Relaxed surfaces of LaCa7Ni4Li4N8 (P-4)

Miller indices refer to the conventional cell with roughly a = 7.5 Å, c = 6.7 Å. A slab's termination, or an adsorbate's site, needn't be the most stable one. Unless it was free, the lattice is the bulk crystal's, which may come from another functional.

A (101) slab (21 Ca, 3 La, 12 Li, 24 N and 12 Ni atoms, net moment 13 μB), relaxed in r2SCAN with the first 26 atoms held:
72
Lattice="7.4266 0 0 0 9.9812 0 0 0 30.506" pbc="T T F"
N 1.864 5.564 12.782
N 5.562 5.586 12.762
Li 5.541 9.172 13.916
Ca 0 1.695 14.009
Ca 3.713 1.692 14.006
Ni 1.864 4.2 14.013
Ca 0 6.683 14.006
Ca 3.713 6.682 14.005
N 0.014 9.178 13.994
Ni 1.852 9.174 13.991
N 3.641 9.181 13.998
Li 5.515 4.213 14.078
N 1.864 2.863 15.201
N 5.562 2.755 15.298
Ni 5.563 1.43 16.5
Li 1.912 1.494 16.52
Ca 0 3.921 16.488
Ca 3.713 3.92 16.487
Li 1.886 6.327 16.471
N 3.786 6.407 16.489
Ni 5.575 6.401 16.482
N 7.412 6.404 16.486
La 0 8.91 16.487
Ca 3.713 8.908 16.484
N 1.864 0.038 17.744
N 5.562 0.06 17.724
N 1.891 1.306 8.79
Ca 0.038 2.432 8.8
Li 5.554 4.915 8.947
Ca 3.734 2.47 8.953
N 0.047 4.835 9.148
Ni 1.864 4.841 9.053
Ca 0.058 7.212 9.115
Ca 3.652 7.205 9.12
Li 5.563 9.742 9.103
N 3.655 4.852 9.185
Ni 1.855 9.666 9.261
N 5.559 8.243 10.218
N 1.854 8.239 10.296
Li 1.87 1.766 10.994
Ni 5.571 1.909 11.424
N 7.383 1.947 11.49
N 3.793 1.97 11.49
La 7.42 4.426 11.542
Ni 5.568 6.949 11.509
Ca 3.742 9.455 11.52
Ca 7.394 9.453 11.53
Ca 3.716 4.457 11.554
Li 1.907 6.982 11.626
Ca 3.721 1.204 18.887
Ca 7.409 1.225 18.913
Ca 3.694 6.189 18.948
N 3.634 3.676 18.989
Ca 0.025 6.164 18.988
Ni 1.86 8.688 19.012
N 0.058 3.656 19.106
Ni 1.858 3.706 19.077
Li 5.511 8.83 19.119
Li 5.555 3.825 19.473
N 5.552 7.345 20.218
N 1.855 7.399 20.292
Li 1.857 0.572 21.207
N 3.757 0.733 21.223
N 7.36 0.75 21.243
Ni 5.542 5.894 21.248
Ni 5.548 0.741 21.316
Li 1.954 5.916 21.409
Ca 3.776 8.374 21.448
Ca 7.352 8.366 21.417
Ca 3.682 3.116 21.498
La 0.038 3.158 21.685
N 5.601 4.191 21.652

A (101) slab (21 Ca, 3 La, 12 Li, 24 N and 12 Ni atoms, net moment 9 μB), relaxed in r2SCAN with the first 26 atoms held:
72
Lattice="7.4266 0 0 0 9.9812 0 0 0 30.4288" pbc="T T F"
N 1.864 2.863 12.685
N 5.562 2.755 12.782
Ni 5.563 1.43 13.984
Li 1.912 1.494 14.004
Ca 0 3.921 13.972
Ca 3.713 3.92 13.971
Li 1.886 6.327 13.955
N 3.786 6.407 13.973
Ni 5.575 6.401 13.966
N 7.412 6.404 13.969
La 0 8.91 13.971
Ca 3.713 8.908 13.968
N 1.864 0.038 15.227
N 5.562 0.06 15.208
Ni 1.852 3.649 16.437
Li 5.541 3.646 16.362
N 0.014 3.652 16.44
N 3.641 3.655 16.443
Ca 0 1.157 16.452
Ca 3.713 1.156 16.45
Ca 3.713 6.148 16.452
Ca 0 6.15 16.455
Ni 1.864 8.655 16.459
Li 5.515 8.669 16.524
N 1.864 7.318 17.647
N 5.562 7.21 17.744
La 7.371 4.519 8.817
N 5.57 8.565 8.833
Ca 3.729 9.731 8.887
Ca 7.409 9.736 8.95
Ca 3.756 4.447 9.081
Li 1.993 7.078 9.137
N 3.794 2.108 9.241
Ni 5.577 2.139 9.154
Li 1.892 2.166 9.242
N 7.408 2.19 9.219
Ni 5.523 6.925 9.235
N 1.803 5.474 10.12
N 5.633 5.397 10.204
Li 5.544 9.019 10.967
Li 5.595 4.008 11.421
Ni 1.831 4.163 11.432
Ni 1.857 9.117 11.368
Ca 0.019 6.647 11.465
Ca 3.734 6.652 11.51
N 0.044 9.19 11.478
N 3.625 9.16 11.474
Ca 3.724 1.648 11.579
Ca 7.424 1.685 11.57
N 3.809 0.9 18.948
Ca 3.743 3.422 18.926
Ca 3.714 8.417 18.867
Ca 7.425 8.43 18.861
Ni 5.578 0.932 19.001
N 7.4 0.924 18.955
La 7.399 3.42 18.959
Ni 5.575 5.908 18.99
Li 1.88 6.119 19.05
Li 1.9 1.011 19.429
N 1.874 4.663 20.184
N 5.589 4.603 20.328
Ni 1.927 3.192 21.209
Li 5.58 7.907 21.246
N 0.072 7.994 21.211
N 3.658 7.994 21.209
Ni 1.867 8.007 21.274
Ca 3.671 5.656 21.38
Ca 0.039 0.394 21.501
Ca 3.74 0.377 21.498
Li 5.441 3.144 21.494
Ca 0.078 5.676 21.453
N 1.897 1.553 21.602

A (111) slab (21 Ca, 3 La, 12 Li, 24 N and 12 Ni atoms, net moment 9 μB), relaxed in r2SCAN with the first 28 atoms held:
72
Lattice="9.9812 0 0 4.4552 8.9316 0 0 0 28.0728" pbc="T T F"
Li 0.809 0.523 11.852
Li 8.11 4.996 11.946
Li 5.768 0.411 11.972
Li 2.961 4.99 12.001
Ca 3.298 2.041 12.974
Ca 8.286 2.039 12.977
N 10.784 2.059 12.973
N 4.417 4.271 12.992
Ca 5.529 6.508 12.972
Ca 10.516 6.506 12.974
N 8.03 6.565 13.016
N 11.681 8.704 13.013
Ni 5.781 3.587 14.015
Ni 10.788 3.589 13.991
Ni 13.006 8.037 14.013
Ni 8.036 8.057 14.004
La 1.071 0.662 15.037
N 3.578 0.651 15.028
Ca 6.06 0.662 15.038
N 7.118 2.927 15.004
Ca 3.299 5.129 15.036
Ca 8.289 5.128 15.037
N 10.781 5.073 14.99
N 4.395 7.356 15.03
Li 10.791 6.698 15.978
Li 3.655 2.239 16.071
Li 8.487 2.234 16.127
Li 5.768 6.586 16.098
Li 10.407 3.153 7.757
Li 12.076 7.623 8.084
Ca 7.692 5.06 8.797
Ca 0.427 0.335 8.906
Ca 5.408 0.29 8.913
Ca 2.916 4.56 8.937
N 7.899 0.308 8.999
N 1.611 2.439 8.988
N 5.292 4.833 9.133
N 8.952 7.05 9.137
Ni 8.026 1.896 9.791
Ni 10.372 6.312 9.801
Ni 2.975 1.804 9.92
Ni 5.207 6.419 9.874
N 8.048 3.441 10.816
N 11.668 5.613 10.833
N 4.376 1.134 10.899
La 5.565 3.363 10.901
Ca 10.484 3.43 10.892
N 5.211 7.908 10.871
Ca 7.687 7.887 10.909
Ca 12.732 7.851 10.949
N 9.954 1.562 17.097
N 3.633 3.719 17.136
Ca 6.082 3.786 17.074
Ca 11.133 3.762 17.073
Ca 8.321 8.206 17.145
Ca 13.221 8.273 17.104
N 7.123 6.014 17.203
N 10.774 8.156 17.263
Ni 1.378 0.882 18.085
Ni 3.608 5.228 18.101
Ni 6.386 0.851 18.154
Ni 8.442 5.33 18.206
N 9.957 4.671 18.86
N 3.449 6.796 18.879
N 6.519 2.41 18.998
N 2.708 0.259 19.054
Ca 3.993 2.321 19.058
Ca 9.006 2.428 19.09
Ca 5.823 7.078 19.057
La 11.097 6.718 19.29
Li 6.771 4.018 19.925
Li 8.115 8.524 20.49

A (201) slab (28 Ca, 4 La, 16 Li, 32 N and 16 Ni atoms, net moment 12 μB), relaxed in r2SCAN with the first 36 atoms held:
96
Lattice="7.4266 0 0 0 15.2653 0 0 0 28.625" pbc="T T F"
Li 5.541 1.625 12.601
N 1.864 5.515 12.623
N 0.014 1.656 12.673
Ni 1.852 1.651 12.671
N 3.641 1.66 12.675
N 5.562 5.445 12.749
Li 1.886 9.203 12.698
N 3.786 9.285 12.688
Ni 5.575 9.277 12.684
N 7.412 9.281 12.686
N 1.864 13.109 12.701
N 5.562 13.123 12.675
Ca 0 6.934 13.496
Ca 3.713 6.933 13.495
Ca 0 14.565 13.495
Ca 3.713 14.564 13.494
Li 1.912 4.649 14.315
Ni 5.563 4.582 14.317
Ni 1.864 12.219 14.308
Li 5.515 12.253 14.366
La 0 2.213 15.117
Ca 3.713 2.209 15.115
Ca 0 9.849 15.119
Ca 3.713 9.846 15.117
Li 5.541 7.451 15.845
N 1.864 3.67 15.945
N 5.562 3.684 15.92
N 0.014 7.482 15.917
Ni 1.852 7.478 15.915
N 3.641 7.486 15.919
N 1.864 11.341 15.867
Li 1.886 15.029 15.942
N 3.786 15.111 15.933
Ni 5.575 15.103 15.928
N 7.412 15.107 15.931
N 5.562 11.271 15.993
Ni 1.896 0.376 7.92
Li 5.469 0.842 7.937
La 7.331 5.843 8.513
Ca 0.035 13.496 8.715
Ca 3.761 5.801 8.848
Ca 3.674 13.453 8.767
Li 1.884 3.269 9.115
Li 5.563 11.063 9.156
Ni 5.572 3.478 9.389
N 1.758 7.073 9.402
N 5.655 7.151 9.391
Ni 1.871 11.118 9.41
N 5.567 14.928 9.445
N 3.792 3.517 9.532
N 7.392 3.632 9.507
N 3.668 11.144 9.517
N 0.052 11.177 9.492
N 1.847 14.948 9.489
Ca 0.043 8.747 10.095
Ca 3.709 8.778 10.114
Ca 3.721 1.166 10.243
Ca 7.4 1.202 10.216
Ni 5.565 14.044 11.046
Ni 1.859 6.386 11.063
Li 5.597 6.476 11.173
Li 1.883 14.177 11.169
Ca 0.024 4.048 11.861
Ca 3.696 4.024 11.88
Ca 3.731 11.66 11.86
La 7.397 11.656 11.858
Ca 0.024 5.136 16.738
Ca 3.691 5.12 16.732
Ca 7.393 12.758 16.75
Ca 3.741 12.755 16.77
Li 1.898 10.343 17.448
Ni 5.552 10.395 17.547
Ni 1.864 2.768 17.588
Li 5.505 2.871 17.592
Ca 3.702 0.373 18.346
Ca 0.017 0.365 18.358
La 0.001 8.024 18.545
Ca 3.731 7.976 18.509
N 5.565 1.847 19.144
N 3.791 5.545 19.082
Ni 5.575 5.563 19.14
N 7.4 5.562 19.098
N 1.822 9.505 19.147
N 0.062 13.283 19.09
N 3.637 13.266 19.109
N 1.868 1.881 19.203
N 5.609 9.638 19.182
Ni 1.856 13.344 19.222
Li 1.89 5.551 19.285
Li 5.56 13.529 19.526
Ca 3.646 10.939 19.81
Ca 3.747 3.289 19.941
Ca 7.401 3.3 19.901
Ca 0.08 11.038 19.857
Li 1.857 0.559 20.61
Ni 5.59 1.122 20.696

A (102) slab (28 Ca, 4 La, 16 Li, 32 N and 16 Ni atoms, net moment 12 μB), relaxed in r2SCAN with the first 32 atoms held:
96
Lattice="7.4266 0 0 0 16.2815 0 0 0 27.8107" pbc="T T F"
Li 5.515 8.498 11.699
La 0 2.731 12.383
Ca 3.713 2.73 12.379
N 5.562 6.737 12.416
N 1.864 6.869 12.357
Ca 0 10.872 12.383
Ca 3.713 10.871 12.381
Ni 1.852 13.25 13.128
N 0.014 13.252 13.132
N 3.641 13.254 13.136
Li 5.541 13.27 13.056
Ni 5.563 5.109 13.157
Li 1.912 5.163 13.196
N 1.864 3.404 13.917
N 5.562 3.431 13.906
Ca 0 7.485 13.905
Ca 3.713 7.484 13.903
Ca 0 15.627 13.907
Ca 3.713 15.625 13.903
Li 1.886 9.781 14.622
Ni 1.864 1.73 14.674
Li 5.515 1.723 14.741
Ni 5.575 9.849 14.655
N 3.786 9.852 14.663
N 7.412 9.85 14.659
N 1.864 0.094 15.399
Ca 0 4.097 15.424
Ca 3.713 4.096 15.423
La 0 12.238 15.424
Ca 3.713 12.236 15.421
N 5.562 16.244 15.458
Li 5.541 6.495 16.097
Ca 3.843 4.917 7.958
Ca 3.742 13.108 7.951
Li 1.659 7.073 8.441
Li 7.299 13.257 8.395
N 3.613 7.057 8.694
Ni 5.436 7.195 8.693
N 1.923 0.561 8.823
Ni 1.817 15.154 8.776
N 7.196 7.485 8.906
Ca 0.048 1.594 9.173
La 7.309 9.69 9.209
N 1.777 13.468 9.241
Ca 3.837 1.464 9.372
Ca 3.684 9.357 9.405
N 5.504 13.493 9.406
N 3.789 3.806 10.028
Li 5.71 3.923 9.975
Ni 1.973 3.81 10.084
Ni 5.485 11.869 10.073
Li 1.918 11.869 10.153
N 0.19 3.752 10.258
Ca 0.018 6.151 10.823
N 1.774 10.114 10.811
N 5.553 10.157 10.829
Ca 3.686 6.129 10.919
Ca 3.72 14.329 10.886
Ca 7.345 14.317 10.873
Li 1.862 0.361 11.078
N 3.788 0.397 11.623
Ni 5.574 0.377 11.602
N 7.381 0.379 11.583
Ni 1.846 8.507 11.639
N 0.025 6.437 16.198
Ni 1.857 6.451 16.16
N 3.635 6.456 16.171
Ni 5.552 14.611 16.194
Li 1.962 14.749 16.391
Ca 7.4 0.717 16.878
Ca 3.637 8.808 16.937
Ca 7.406 8.816 16.896
N 1.825 12.925 16.949
Ca 3.752 0.74 16.998
N 5.534 12.977 16.99
N 3.943 3.114 17.51
Ni 5.694 3.081 17.687
Li 2.039 2.968 17.774
N 0.099 3.066 17.805
Ni 1.8 11.255 17.774
Li 5.512 11.277 17.812
N 1.793 9.621 18.422
Ca 3.846 5.317 18.459
La 0.102 5.483 18.527
N 5.496 9.552 18.484
Ca 3.609 13.485 18.462
Ca 7.401 13.73 18.494
N 3.452 15.717 18.906
Ni 5.532 7.898 19.112
Ni 1.735 15.913 19.066
N 7.339 16.043 19.102
N 5.678 6.202 19.416
Li 3.615 9.854 19.412
Li 5.347 15.98 19.361
Ca 0.168 1.899 19.846
Ca 7.408 9.929 19.841
